Relaxed crystal structures

Nb2Mn4Si5 (Ibam), relaxed in PBEsol:
{"group": "Ibam", "cell": {"a": 7.326, "b": 15.349, "c": 4.872}, "sites": [["Nb", "8j", 0.1197, 0.1417, 0], ["Mn", "8j", 0.2442, 0.442, 0], ["Mn", "8g", 0, 0.3064, 0.25], ["Si", "4a", 0, 0, 0.25], ["Si", "8j", 0.0753, 0.5671, 0], ["Si", "8j", 0.2092, 0.7896, 0]]}

Zr2Cr4Si5 (Ibam), relaxed in r2SCAN:
{"group": "Ibam", "cell": {"a": 7.671, "b": 16.181, "c": 4.983}, "sites": [["Zr", "8j", 0.1226, 0.1416, 0], ["Cr", "8j", 0.2456, 0.4391, 0], ["Cr", "8g", 0, 0.3097, 0.25], ["Si", "4a", 0, 0, 0.25], ["Si", "8j", 0.0743, 0.5633, 0], ["Si", "8j", 0.2062, 0.7882, 0]]}

Nb2Mn2Fe2Si5 (Ibam), relaxed in r2SCAN:
{"group": "Ibam", "cell": {"a": 7.454, "b": 15.606, "c": 4.885}, "sites": [["Nb", "8j", 0.1174, 0.1413, 0], ["Mn", "8j", 0.2447, 0.4401, 0], ["Fe", "8g", 0, 0.3079, 0.25], ["Si", "4a", 0, 0, 0.25], ["Si", "8j", 0.078, 0.5675, 0], ["Si", "8j", 0.2076, 0.7869, 0]]}

Ta2Mn2Fe2Si5 (Ibam), relaxed in r2SCAN:
{"group": "Ibam", "cell": {"a": 7.444, "b": 15.569, "c": 4.869}, "sites": [["Ta", "8j", 0.1159, 0.1414, 0], ["Mn", "8j", 0.2449, 0.4401, 0], ["Fe", "8g", 0, 0.3074, 0.25], ["Si", "4a", 0, 0, 0.25], ["Si", "8j", 0.0779, 0.5675, 0], ["Si", "8j", 0.2083, 0.7868, 0]]}

Hf2Mn2Fe2Si5 (Ibam), relaxed in r2SCAN:
{"group": "Ibam", "cell": {"a": 7.587, "b": 15.783, "c": 4.993}, "sites": [["Hf", "8j", 0.1198, 0.1407, 0], ["Mn", "8j", 0.2445, 0.4418, 0], ["Fe", "8g", 0, 0.3076, 0.25], ["Si", "4a", 0, 0, 0.25], ["Si", "8j", 0.0721, 0.567, 0], ["Si", "8j", 0.2065, 0.7889, 0]]}

V2Mn4Si5 (Ibam), relaxed in r2SCAN:
{"group": "Ibam", "cell": {"a": 7.254, "b": 15.379, "c": 4.82}, "sites": [["V", "8j", 0.1116, 0.1425, 0], ["Mn", "8j", 0.2479, 0.4374, 0], ["Mn", "8g", 0, 0.308, 0.25], ["Si", "4a", 0, 0, 0.25], ["Si", "8j", 0.0871, 0.5667, 0], ["Si", "8j", 0.206, 0.7866, 0]]}

V2Mn2Fe2Si5 (Ibam), relaxed in r2SCAN:
{"group": "Ibam", "cell": {"a": 7.252, "b": 15.266, "c": 4.746}, "sites": [["V", "8j", 0.1126, 0.1423, 0], ["Mn", "8j", 0.2474, 0.4384, 0], ["Fe", "8g", 0, 0.3069, 0.25], ["Si", "4a", 0, 0, 0.25], ["Si", "8j", 0.0855, 0.5678, 0], ["Si", "8j", 0.206, 0.787, 0]]}

V2Mn2Fe2GeSi4 (Ibam), relaxed in r2SCAN:
{"group": "Ibam", "cell": {"a": 7.302, "b": 15.425, "c": 4.799}, "sites": [["V", "8j", 0.1147, 0.1456, 0], ["Mn", "8j", 0.2409, 0.4359, 0], ["Fe", "8g", 0, 0.3075, 0.25], ["Ge", "4a", 0, 0, 0.25], ["Si", "8j", 0.087, 0.5676, 0], ["Si", "8j", 0.2049, 0.7866, 0]]}

Cr2Mn2Fe2Si5 (Ibam), relaxed in PBEsol:
{"group": "Ibam", "cell": {"a": 7.097, "b": 14.819, "c": 4.671}, "sites": [["Cr", "8j", 0.1127, 0.1422, 0], ["Mn", "8j", 0.2448, 0.4389, 0], ["Fe", "8g", 0, 0.3045, 0.25], ["Si", "4a", 0, 0, 0.25], ["Si", "8j", 0.0879, 0.569, 0], ["Si", "8j", 0.2044, 0.7881, 0]]}

Mo2Mn2Fe2Si5 (Ibam), relaxed in r2SCAN:
{"group": "Ibam", "cell": {"a": 7.336, "b": 15.347, "c": 4.806}, "sites": [["Mo", "8j", 0.1203, 0.1402, 0], ["Mn", "8j", 0.2443, 0.4392, 0], ["Fe", "8g", 0, 0.3074, 0.25], ["Si", "4a", 0, 0, 0.25], ["Si", "8j", 0.0809, 0.5677, 0], ["Si", "8j", 0.205, 0.7872, 0]]}

V2Fe4Si5 (Ibam), relaxed in r2SCAN:
{"group": "Ibam", "cell": {"a": 7.16, "b": 15.269, "c": 4.712}, "sites": [["V", "8j", 0.1105, 0.1422, 0], ["Fe", "8j", 0.2419, 0.4382, 0], ["Fe", "8g", 0, 0.3067, 0.25], ["Si", "4a", 0, 0, 0.25], ["Si", "8j", 0.0872, 0.5676, 0], ["Si", "8j", 0.2074, 0.7877, 0]]}
